Relaxed structures: I4/mcm Zr2Si(211) on Fm-3m LiF(100)

2 cells of Zr2Si(211) on 12 of LiF(100), with [1-1-1] along [011]; the film is strained by +4.6% and +0.7% in the plane and −1.1% along its normal. The learned potential PET-MAD placed the film on the substrate, for up to three pairs of terminations. DFT then relaxed up to 6 Å on each side of the interface, with the rest of the substrate held and the rest of the film rigid, and the same atoms of each slab alone.

The interface (108 F, 108 Li, 20 Si and 40 Zr atoms), relaxed in r2SCAN+rVV10:
276
Lattice="-5.6093 0 0 -2.8046 -16.8279 0 0 0 43.2" pbc="T T F"
F -7.007 -15.426 6.763
F -4.202 -15.426 6.763
Li -5.608 -14.025 6.845
Li -2.803 -14.025 6.845
F -7.007 -12.621 6.763
F -4.202 -12.621 6.763
Li -5.608 -11.221 6.845
Li -2.803 -11.221 6.845
F -7.007 -9.817 6.763
F -4.202 -9.817 6.763
Li -5.608 -8.416 6.845
Li -2.803 -8.416 6.845
F -4.202 -7.012 6.763
F -1.398 -7.012 6.763
Li -5.608 -5.611 6.845
Li -2.803 -5.611 6.845
F -4.202 -4.207 6.763
F -1.398 -4.207 6.763
Li -5.608 -2.807 6.845
Li -2.803 -2.807 6.845
F -4.202 -1.403 6.763
F -1.398 -1.403 6.763
Li -5.608 -0.002 6.845
Li -2.803 -0.002 6.845
Li -7.007 -15.424 8.779
Li -4.203 -15.424 8.779
F -5.607 -14.024 8.789
F -2.802 -14.024 8.789
Li -7.007 -12.619 8.779
Li -4.203 -12.619 8.779
F -5.607 -11.219 8.789
F -2.802 -11.219 8.789
Li -7.007 -9.815 8.779
Li -4.203 -9.815 8.779
F -5.607 -8.415 8.789
F -2.802 -8.415 8.789
Li -4.203 -7.01 8.779
Li -1.398 -7.01 8.779
F -5.607 -5.61 8.789
F -2.802 -5.61 8.789
Li -4.203 -4.205 8.779
Li -1.398 -4.205 8.779
F -5.607 -2.805 8.789
F -2.802 -2.805 8.789
Li -4.203 -1.401 8.779
Li -1.398 -1.401 8.779
F -5.607 0 8.789
F -2.802 0 8.789
F -7.012 -15.425 10.778
F -4.207 -15.425 10.778
Li -5.609 -14.023 10.778
Li -2.805 -14.023 10.778
F -7.012 -12.621 10.778
F -4.207 -12.621 10.778
Li -5.609 -11.219 10.778
Li -2.805 -11.219 10.778
F -7.012 -9.816 10.778
F -4.207 -9.816 10.778
Li -5.609 -8.414 10.778
Li -2.805 -8.414 10.778
F -4.207 -7.012 10.778
F -1.402 -7.012 10.778
Li -5.609 -5.609 10.778
Li -2.805 -5.609 10.778
F -4.207 -4.207 10.778
F -1.402 -4.207 10.778
Li -5.609 -2.805 10.778
Li -2.805 -2.805 10.778
F -4.207 -1.402 10.778
F -1.402 -1.402 10.778
Li -2.805 0 10.778
Li 0 0 10.778
Li -7.012 -15.425 12.762
Li -4.207 -15.425 12.762
F -5.609 -14.023 12.762
F -2.805 -14.023 12.762
Li -7.012 -12.621 12.762
Li -4.207 -12.621 12.762
F -5.609 -11.219 12.762
F -2.805 -11.219 12.762
Li -7.012 -9.816 12.762
Li -4.207 -9.816 12.762
F -5.609 -8.414 12.762
F -2.805 -8.414 12.762
Li -4.207 -7.012 12.762
Li -1.402 -7.012 12.762
F -5.609 -5.609 12.762
F -2.805 -5.609 12.762
Li -4.207 -4.207 12.762
Li -1.402 -4.207 12.762
F -5.609 -2.805 12.762
F -2.805 -2.805 12.762
Li -4.207 -1.402 12.762
Li -1.402 -1.402 12.762
F -2.805 0 12.762
F 0 0 12.762
F -7.012 -15.425 14.745
F -4.207 -15.425 14.745
Li -5.609 -14.023 14.745
Li -2.805 -14.023 14.745
F -7.012 -12.621 14.745
F -4.207 -12.621 14.745
Li -5.609 -11.219 14.745
Li -2.805 -11.219 14.745
F -7.012 -9.816 14.745
F -4.207 -9.816 14.745
Li -5.609 -8.414 14.745
Li -2.805 -8.414 14.745
F -4.207 -7.012 14.745
F -1.402 -7.012 14.745
Li -5.609 -5.609 14.745
Li -2.805 -5.609 14.745
F -4.207 -4.207 14.745
F -1.402 -4.207 14.745
Li -5.609 -2.805 14.745
Li -2.805 -2.805 14.745
F -4.207 -1.402 14.745
F -1.402 -1.402 14.745
Li -2.805 0 14.745
Li 0 0 14.745
Li -7.012 -15.425 16.728
Li -4.207 -15.425 16.728
F -5.609 -14.023 16.728
F -2.805 -14.023 16.728
Li -7.012 -12.621 16.728
Li -4.207 -12.621 16.728
F -5.609 -11.219 16.728
F -2.805 -11.219 16.728
Li -7.012 -9.816 16.728
Li -4.207 -9.816 16.728
F -5.609 -8.414 16.728
F -2.805 -8.414 16.728
Li -4.207 -7.012 16.728
Li -1.402 -7.012 16.728
F -5.609 -5.609 16.728
F -2.805 -5.609 16.728
Li -4.207 -4.207 16.728
Li -1.402 -4.207 16.728
F -5.609 -2.805 16.728
F -2.805 -2.805 16.728
Li -4.207 -1.402 16.728
Li -1.402 -1.402 16.728
F -2.805 0 16.728
F 0 0 16.728
F -7.032 -15.429 18.731
F -4.229 -15.439 18.703
Li -5.609 -14.018 18.722
Li -2.805 -14.017 18.726
F -6.996 -12.623 18.724
F -4.188 -12.624 18.711
Li -5.575 -11.223 18.718
Li -2.777 -11.218 18.721
F -6.976 -9.809 18.721
F -4.169 -9.799 18.701
Li -5.579 -8.411 18.71
Li -2.771 -8.411 18.711
F -4.19 -7.024 18.717
F -1.38 -7.02 18.707
Li -5.591 -5.604 18.721
Li -2.823 -5.605 18.72
F -4.23 -4.206 18.714
F -1.414 -4.204 18.715
Li -5.641 -2.809 18.724
Li -2.835 -2.812 18.717
F -4.248 -1.384 18.704
F -1.439 -1.395 18.724
Li -2.841 0 18.712
Li -0.035 0 18.712
Li -4.25 -15.412 20.598
Li -4.145 -9.822 20.609
Li -1.365 -6.984 20.613
Li -4.276 -1.412 20.611
F -5.572 -14.064 20.733
F -2.846 -14.055 20.706
Li -6.958 -12.612 20.675
F -5.504 -11.196 20.669
F -2.771 -11.165 20.716
Li -6.9 -9.849 20.749
F -5.609 -5.642 20.717
F -2.797 -5.642 20.675
Li -1.468 -4.207 20.675
F -5.645 -2.756 20.729
F -2.91 -2.783 20.672
F -5.7 -16.826 20.765
Li -7.059 -15.403 20.773
Li -4.166 -12.606 20.779
F -5.526 -8.41 20.76
F -2.713 -8.413 20.764
Li -4.16 -6.989 20.762
Li -4.229 -4.197 20.774
Li -1.516 -1.438 20.753
F -0.103 0 20.771
F -6.948 -12.621 22.492
F -1.472 -4.259 22.493
Li -3.066 -16.755 22.71
F -7.15 -15.448 22.681
F -4.079 -12.577 22.73
Li -2.609 -11.232 22.744
F -6.812 -9.839 22.658
Li -2.566 -8.347 22.689
F -4.087 -7.008 22.677
Li -5.632 -5.554 22.743
F -4.319 -4.145 22.747
F -1.627 -1.43 22.658
Li -5.625 -13.973 22.81
Li -5.463 -8.431 22.784
Li -5.826 -2.836 22.765
Li -2.978 -0.033 22.803
Li -2.676 -13.931 22.867
Li -5.596 -11.36 23.027
Li -2.869 -5.562 22.957
Li -2.8 -2.962 23.01
F -1.191 -7.081 23.23
F -4.447 -15.485 23.298
F -3.872 -9.652 23.285
F -4.576 -1.232 23.335
Si -6.315 -12.912 25.368
Si -1.932 -4.425 25.37
Zr -3.669 -9.262 25.462
Zr -4.818 -0.81 25.503
Zr -4.872 -15.451 25.667
Zr -6.414 -7.053 25.678
Zr -4.852 -4.16 25.939
Zr -3.617 -12.562 25.963
Zr -6.49 -10.336 26.278
Zr -2.129 -1.907 26.285
Si -7.693 -14.896 26.381
Si -3.562 -6.552 26.395
Si -3.508 -16.825 27.733
Si -4.984 -8.424 27.734
Zr -2.081 -4.639 28.05
Zr -6.283 -13.038 28.057
Zr -3.55 -10.825 28.327
Zr -4.899 -2.407 28.317
Zr -6.324 -16.39 28.412
Zr -2.167 -7.985 28.404
Zr -3.584 -14.2 28.741
Zr -4.999 -5.781 28.741
Si -6.344 -10.362 29.032
Si -2.101 -1.948 29.03
Si -2.131 -12.293 30.296
Si -3.533 -3.879 30.296
Zr -4.864 -8.452 30.541
Zr -0.657 -0.038 30.541
Zr -6.319 -14.681 30.875
Zr -2.112 -6.267 30.875
Zr -4.927 -11.828 30.995
Zr -0.721 -3.414 30.995
Zr -2.174 -9.647 31.325
Zr -3.577 -1.233 31.325
Si -3.507 -14.218 31.57
Si -4.91 -5.804 31.57
Si -4.911 -16.151 32.846
Si -6.314 -7.737 32.846
Zr -2.062 -12.304 33.136
Zr -3.464 -3.89 33.136
Zr -4.875 -10.13 33.486
Zr -0.667 -1.716 33.486
Zr -7.711 -15.682 33.559
Zr -3.504 -7.268 33.559
Zr -4.986 -13.485 33.853
Zr -6.388 -5.071 33.853
Si -2.053 -9.637 34.099
Si -3.455 -1.223 34.099
Si -3.537 -11.658 35.518
Si -4.939 -3.244 35.518
Zr -4.798 -16.139 35.616
Zr -6.201 -7.725 35.616
Zr -7.654 -13.964 35.963
Zr -6.303 -11.128 36.009
Zr -3.447 -5.55 35.963
Zr -2.096 -2.715 36.009
Zr -3.508 -8.97 36.283
Zr -4.911 -0.556 36.283
Si -4.911 -13.515 36.597
Si -6.314 -5.101 36.597

The strained slab of I4/mcm Zr2Si(211) alone (20 Si and 40 Zr atoms), relaxed in r2SCAN+rVV10:
60
Lattice="-5.6093 0 0 -2.8046 -16.8279 0 0 0 25.6" pbc="T T F"
Si -6.285 -12.945 7.13
Si -2.078 -4.531 7.13
Zr -3.565 -9.166 7.454
Zr -4.968 -0.753 7.454
Zr -4.974 -15.43 7.695
Zr -6.376 -7.016 7.695
Zr -3.59 -12.558 7.767
Zr -4.993 -4.144 7.767
Zr -6.454 -10.358 8.118
Zr -2.247 -1.944 8.117
Si -7.738 -14.863 8.238
Si -3.531 -6.449 8.238
Si -5.003 -8.453 9.645
Si -0.796 -0.039 9.645
Zr -6.302 -13.026 9.882
Zr -2.095 -4.612 9.882
Zr -3.551 -10.832 10.179
Zr -4.954 -2.418 10.179
Zr -6.4 -16.397 10.27
Zr -2.193 -7.983 10.27
Zr -3.627 -14.203 10.596
Zr -5.029 -5.789 10.596
Si -6.353 -10.362 10.89
Si -2.146 -1.948 10.89
Si -2.159 -12.301 12.16
Si -3.562 -3.887 12.16
Zr -4.892 -8.46 12.405
Zr -0.685 -0.045 12.405
Zr -6.347 -14.689 12.739
Zr -2.14 -6.275 12.739
Zr -4.956 -11.836 12.859
Zr -0.749 -3.422 12.859
Zr -2.203 -9.655 13.189
Zr -3.605 -1.24 13.189
Si -3.536 -14.226 13.434
Si -4.938 -5.812 13.434
Si -4.939 -16.159 14.71
Si -6.342 -7.745 14.71
Zr -2.09 -12.312 15
Zr -3.493 -3.898 15
Zr -7.739 -15.69 15.423
Zr -4.903 -10.138 15.35
Zr -3.533 -7.276 15.423
Zr -0.696 -1.724 15.35
Zr -5.014 -13.493 15.717
Zr -6.416 -5.079 15.717
Si -2.081 -9.645 15.963
Si -3.484 -1.231 15.963
Si -3.565 -11.665 17.382
Si -4.967 -3.252 17.382
Zr -4.827 -16.147 17.48
Zr -6.229 -7.733 17.48
Zr -7.683 -13.972 17.827
Zr -3.476 -5.558 17.827
Zr -6.331 -11.136 17.873
Zr -2.124 -2.722 17.873
Zr -3.537 -8.978 18.148
Zr -4.939 -0.564 18.148
Si -4.94 -13.523 18.461
Si -6.342 -5.109 18.461
